Relaxed structures: P41212 SiO2(100) on P21/c Ba3As14(010)

2 cells of SiO2(100) on 1 of Ba3As14(010), with [001] along [100]; the film is strained by +1.6% and +0.3% in the plane and −0.1% along its normal. The learned potential PET-MAD placed the film on the substrate, for up to three pairs of terminations. DFT then relaxed up to 6 Å on each side of the interface, with the rest of the substrate held and the rest of the film rigid, and the same atoms of each slab alone.

The interface (56 As, 12 Ba, 64 O and 32 Si atoms), relaxed in r2SCAN+rVV10:
164
Lattice="6.8782 0 0 -0.0321 10.0673 0 0 0 61.44" pbc="T T F"
As 1.077 8.619 6.976
As 2.746 7.128 7.924
As 1.454 5.113 8.355
As 6.264 8.39 8.599
Ba 1.793 0.874 9.132
As 6.52 6.113 9.521
As 2.905 8.13 10.17
As 0.6 8.009 10.823
As 6.079 1.896 10.871
Ba 3.466 5.042 10.998
As 3.862 1.777 11.713
As 0.4 3.762 11.997
As 0.667 1.395 12.85
Ba 4.742 8.783 13.031
As 5.676 4.774 13.449
As 4.279 2.815 13.886
As 2.549 6.353 13.931
As 6.004 1.319 14.7
As 0.823 7.849 14.745
As 2.221 9.808 15.182
Ba 1.319 3.749 15.6
As 4.092 6.428 15.782
As 3.797 8.79 16.658
As 0.427 6.801 16.919
Ba 0 0 17.736
As 4.18 3.163 17.687
As 2.666 6.904 17.785
As 6.419 3.266 18.553
As 3.049 1.278 18.814
As 2.754 3.639 19.69
Ba 5.527 6.318 19.872
As 4.625 0.26 20.29
As 6.023 2.218 20.727
As 0.842 8.748 20.771
As 4.297 3.714 21.541
As 2.567 7.252 21.586
As 1.17 5.293 22.023
Ba 2.104 1.285 22.441
As 6.177 8.673 22.623
As 6.472 6.311 23.498
As 2.964 8.3 23.759
As 6.121 1.871 24.527
Ba 3.423 5.034 24.577
As 0.725 8.197 24.626
As 3.882 1.768 25.394
As 0.374 3.756 25.655
As 0.669 1.394 26.531
Ba 4.742 8.783 26.713
As 5.676 4.774 27.13
As 4.279 2.815 27.567
As 2.549 6.353 27.612
As 6.004 1.319 28.382
As 0.823 7.849 28.426
As 2.221 9.808 28.863
Ba 1.295 3.761 29.19
As 4.058 6.417 29.497
As 3.747 8.765 30.397
As 0.366 6.733 30.557
As 3.848 2.711 31.243
Ba 0.131 9.838 31.405
As 2.575 6.847 31.47
As 6.185 2.99 31.725
As 2.901 1.347 33.085
As 2.71 3.777 33.164
As 4.984 0.717 34.114
As 6.206 2.807 34.093
As 4.658 4.728 34.22
Ba 0.755 5.883 35.051
O 1.383 8.117 35.752
O 1.609 3.776 36.013
Si 4.236 0.486 36.33
Si 4.206 5.212 36.533
O 3.825 8.999 36.534
O 2.987 1.473 36.558
O 3.131 6.423 36.649
Si 2.56 7.997 36.786
Si 2.513 2.974 37.02
O 5.519 0.848 37.241
O 5.625 5.747 37.173
O 3.877 3.853 37.323
O 2.127 8.19 38.349
O 1.877 2.747 38.49
Si 5.936 0.895 38.805
Si 6.02 5.91 38.77
O 6.521 7.425 38.935
O 0.344 4.877 39.075
O 0.275 9.972 39.071
O 6.275 2.417 39.21
Si 0.835 8.468 39.273
Si 0.705 3.332 39.404
O 4.653 0.477 39.682
O 4.729 5.626 39.699
O 1.262 8.251 40.817
O 1.215 3.238 40.925
Si 4.252 0.368 41.237
Si 4.236 5.402 41.237
O 3.769 3.87 41.442
O 3.753 8.904 41.442
O 3.018 1.354 41.574
O 3.002 6.387 41.574
Si 2.536 2.882 41.773
Si 2.52 7.916 41.773
O 5.526 0.681 42.178
O 5.51 5.715 42.178
O 2.071 3.09 43.303
O 2.055 8.124 43.303
Si 5.98 0.886 43.711
Si 5.964 5.919 43.711
O 6.444 2.418 43.915
O 6.428 7.452 43.915
O 0.319 4.933 44.048
O 0.303 9.967 44.048
Si 0.799 3.405 44.247
Si 0.783 8.439 44.247
O 4.705 0.572 44.65
O 4.689 5.606 44.65
O 1.264 3.195 45.776
O 1.248 8.229 45.776
Si 4.252 0.368 46.184
Si 4.236 5.402 46.184
O 3.769 3.87 46.388
O 3.753 8.904 46.388
O 3.018 1.354 46.521
O 3.002 6.387 46.521
Si 2.536 2.882 46.72
Si 2.52 7.916 46.72
O 5.526 0.681 47.124
O 5.51 5.715 47.124
O 2.071 3.09 48.249
O 2.055 8.124 48.249
Si 5.98 0.886 48.658
Si 5.964 5.919 48.658
O 6.444 2.418 48.862
O 6.428 7.452 48.862
O 0.319 4.933 48.995
O 0.303 9.967 48.995
Si 0.799 3.405 49.193
Si 0.783 8.439 49.193
O 4.705 0.572 49.597
O 4.689 5.606 49.597
O 1.265 3.224 50.738
O 1.249 8.257 50.738
Si 4.287 0.403 51.147
Si 4.271 5.437 51.147
O 3.028 1.38 51.44
O 3.783 3.907 51.378
O 3.012 6.413 51.44
O 3.767 8.94 51.378
Si 2.57 2.897 51.647
Si 2.554 7.931 51.647
O 5.587 0.751 52.03
O 5.571 5.784 52.03
O 1.978 3.083 53.173
O 1.962 8.116 53.173
Si 0.529 3.464 53.65
Si 0.513 8.497 53.65
Si 5.675 0.84 53.69
Si 5.659 5.874 53.69
O 6.337 2.376 53.935
O 0.205 4.96 53.945
O 6.321 7.409 53.935
O 0.189 9.993 53.945
O 4.411 0.483 54.458
O 4.395 5.516 54.458

The strained slab of P41212 SiO2(100) alone (64 O and 32 Si atoms), relaxed in r2SCAN+rVV10:
96
Lattice="6.8782 0 0 -0.0321 10.0673 0 0 0 32" pbc="T T F"
O 0.937 3.257 6.849
O 0.938 8.34 6.848
O 2.942 1.422 7.297
O 3.634 3.873 7.268
O 2.914 6.459 7.295
O 3.635 8.903 7.279
Si 4.011 0.329 7.535
Si 3.98 5.363 7.535
Si 2.244 2.932 7.558
Si 2.233 7.978 7.56
O 5.452 0.693 8.04
O 5.423 5.724 8.04
O 2.191 3.022 9.22
O 2.175 8.052 9.223
Si 6.043 0.868 9.563
Si 6.023 5.901 9.56
O 6.498 2.383 9.782
O 0.363 4.896 9.831
O 6.482 7.416 9.776
O 0.349 9.928 9.837
Si 0.868 3.372 10.072
Si 0.851 8.403 10.073
O 4.739 0.545 10.475
O 4.722 5.579 10.475
O 1.273 3.217 11.632
O 1.255 8.246 11.633
Si 4.272 0.373 12.018
Si 4.256 5.407 12.018
O 3.789 3.875 12.222
O 3.773 8.909 12.222
O 3.038 1.359 12.354
O 3.022 6.392 12.354
Si 2.556 2.887 12.553
Si 2.54 7.921 12.553
O 5.546 0.686 12.958
O 5.53 5.72 12.958
O 2.091 3.095 14.083
O 2.075 8.129 14.083
Si 6 0.891 14.492
Si 5.984 5.924 14.492
O 6.464 2.423 14.696
O 6.448 7.457 14.696
O 0.339 4.938 14.829
O 0.323 9.972 14.829
Si 0.82 3.41 15.027
Si 0.804 8.444 15.027
O 4.726 0.577 15.431
O 4.71 5.611 15.431
O 1.285 3.2 16.556
O 1.269 8.233 16.556
Si 4.272 0.373 16.964
Si 4.256 5.407 16.964
O 3.789 3.875 17.169
O 3.773 8.909 17.169
O 3.038 1.359 17.301
O 3.022 6.392 17.301
Si 2.556 2.887 17.5
Si 2.54 7.921 17.5
O 5.546 0.686 17.905
O 5.53 5.72 17.905
O 2.091 3.095 19.03
O 2.075 8.129 19.03
Si 6 0.891 19.438
Si 5.984 5.924 19.438
O 6.464 2.423 19.642
O 6.448 7.457 19.642
O 0.339 4.938 19.775
O 0.323 9.972 19.775
Si 0.82 3.41 19.974
Si 0.804 8.444 19.974
O 4.726 0.577 20.377
O 4.71 5.611 20.377
O 1.285 3.228 21.518
O 1.269 8.262 21.518
Si 4.307 0.408 21.927
Si 4.291 5.442 21.927
O 3.048 1.385 22.22
O 3.803 3.912 22.159
O 3.032 6.418 22.22
O 3.787 8.945 22.159
Si 2.59 2.902 22.427
Si 2.574 7.935 22.427
O 5.607 0.755 22.811
O 5.591 5.789 22.811
O 1.998 3.088 23.953
O 1.982 8.121 23.953
Si 0.549 3.469 24.43
Si 0.533 8.502 24.43
Si 5.695 0.845 24.47
Si 5.679 5.879 24.47
O 6.357 2.38 24.716
O 0.226 4.965 24.725
O 6.341 7.414 24.716
O 0.209 9.998 24.725
O 4.431 0.488 25.238
O 4.415 5.521 25.238

The interface (56 As, 12 Ba, 64 O and 32 Si atoms), relaxed in r2SCAN+rVV10:
164
Lattice="6.8782 0 0 -0.0321 10.0673 0 0 0 64" pbc="T T F"
As 1.077 8.619 7.688
As 2.746 7.128 8.635
As 1.454 5.113 9.067
As 6.264 8.39 9.311
Ba 1.793 0.874 9.844
As 6.52 6.113 10.232
As 2.905 8.13 10.882
As 0.6 8.009 11.534
As 6.079 1.896 11.583
Ba 3.466 5.042 11.709
As 3.862 1.777 12.425
As 0.4 3.762 12.709
As 0.667 1.395 13.561
Ba 4.742 8.783 13.743
As 5.676 4.774 14.161
As 4.279 2.815 14.598
As 2.549 6.353 14.642
As 6.004 1.319 15.412
As 0.823 7.849 15.457
As 2.221 9.808 15.894
Ba 1.319 3.749 16.311
As 4.092 6.428 16.494
As 3.797 8.79 17.369
As 0.427 6.801 17.63
Ba 0 0 18.448
As 4.18 3.163 18.398
As 2.666 6.904 18.497
As 6.419 3.266 19.265
As 3.049 1.278 19.526
As 2.754 3.639 20.401
Ba 5.527 6.318 20.584
As 4.625 0.26 21.001
As 6.023 2.218 21.438
As 0.842 8.748 21.483
As 4.297 3.714 22.253
As 2.567 7.252 22.297
As 1.17 5.293 22.735
Ba 2.104 1.285 23.152
As 6.177 8.673 23.334
As 6.472 6.311 24.21
As 2.964 8.3 24.471
As 6.121 1.871 25.239
Ba 3.423 5.034 25.288
As 0.725 8.197 25.338
As 3.882 1.768 26.105
As 0.374 3.756 26.367
As 0.669 1.394 27.242
Ba 4.742 8.783 27.424
As 5.676 4.774 27.842
As 4.279 2.815 28.279
As 2.549 6.353 28.324
As 6.004 1.319 29.093
As 0.823 7.849 29.138
As 2.221 9.808 29.575
Ba 1.311 3.769 30.009
As 4.043 6.387 30.209
As 3.736 8.721 31.11
As 0.365 6.804 31.257
As 3.941 2.538 32.091
Ba 6.838 10.057 32.065
As 2.564 6.833 32.189
As 6.178 3.246 32.707
As 2.826 0.872 33.664
As 2.512 3.349 33.966
Ba 5.482 6.661 34.088
As 5.626 2.283 34.884
O 0.617 7.154 35.233
As 4.096 9.592 35.215
O 0.444 2.302 35.485
As 4.082 4.266 35.585
Si 1.029 7.302 36.749
Si 0.929 2.281 37.026
O 1.516 8.809 37.148
O 2.18 1.292 37.224
O 2.232 6.277 37.218
Si 2.757 9.846 37.151
O 1.336 3.791 37.435
Si 2.649 4.734 37.404
O 6.619 6.963 37.717
O 6.494 1.839 37.84
O 3.567 9.617 38.542
O 3.406 4.561 38.809
Si 6.243 6.748 39.268
Si 6.188 1.686 39.412
O 5.846 5.194 39.529
O 5.87 0.141 39.708
O 4.983 7.692 39.654
O 4.974 2.678 39.792
Si 4.545 9.242 39.767
Si 4.583 4.247 39.859
O 0.65 2.103 40.203
O 0.631 7.118 40.199
O 3.919 9.497 41.231
O 4.051 4.535 41.349
Si 1.068 2.296 41.742
Si 1.052 7.33 41.742
O 1.535 3.828 41.946
O 1.519 8.862 41.946
O 2.302 1.311 42.078
O 2.286 6.345 42.078
Si 2.768 4.816 42.278
Si 2.752 9.85 42.278
O 6.672 1.984 42.682
O 6.656 7.017 42.682
O 3.233 4.608 43.807
O 3.217 9.642 43.807
Si 6.218 1.779 44.216
Si 6.202 6.813 44.216
O 5.754 0.247 44.42
O 5.738 5.28 44.42
O 4.985 2.765 44.553
O 4.969 7.799 44.553
Si 4.504 4.293 44.751
Si 4.488 9.327 44.751
O 0.615 2.092 45.155
O 0.599 7.126 45.155
O 4.039 4.503 46.281
O 4.023 9.537 46.281
Si 1.068 2.296 46.688
Si 1.052 7.33 46.688
O 1.535 3.828 46.893
O 1.519 8.862 46.893
O 2.302 1.311 47.025
O 2.286 6.345 47.025
Si 2.768 4.816 47.224
Si 2.752 9.85 47.224
O 6.672 1.984 47.629
O 6.656 7.017 47.629
O 3.233 4.608 48.754
O 3.217 9.642 48.754
Si 6.218 1.779 49.162
Si 6.202 6.813 49.162
O 5.754 0.247 49.366
O 5.738 5.28 49.366
O 4.985 2.765 49.499
O 4.969 7.799 49.499
Si 4.504 4.293 49.698
Si 4.488 9.327 49.698
O 0.615 2.092 50.101
O 0.599 7.126 50.101
O 4.088 4.526 51.246
O 4.072 9.56 51.246
Si 1.173 2.363 51.576
Si 1.157 7.397 51.576
O 1.563 3.912 51.697
O 1.547 8.946 51.697
O 2.397 1.381 51.914
O 2.381 6.414 51.914
Si 2.792 4.86 52.162
Si 2.776 9.893 52.162
O 6.847 2.087 52.652
O 6.831 7.121 52.652
Si 5.754 1.684 53.696
O 3.107 4.617 53.703
Si 5.738 6.718 53.696
O 3.091 9.651 53.703
O 5.631 0.166 54.014
O 5.615 5.2 54.014
O 4.804 2.756 54.266
O 4.788 7.79 54.266
Si 4.329 4.314 54.771
Si 4.313 9.348 54.771
O 4.175 4.534 56.257
O 4.159 9.567 56.257
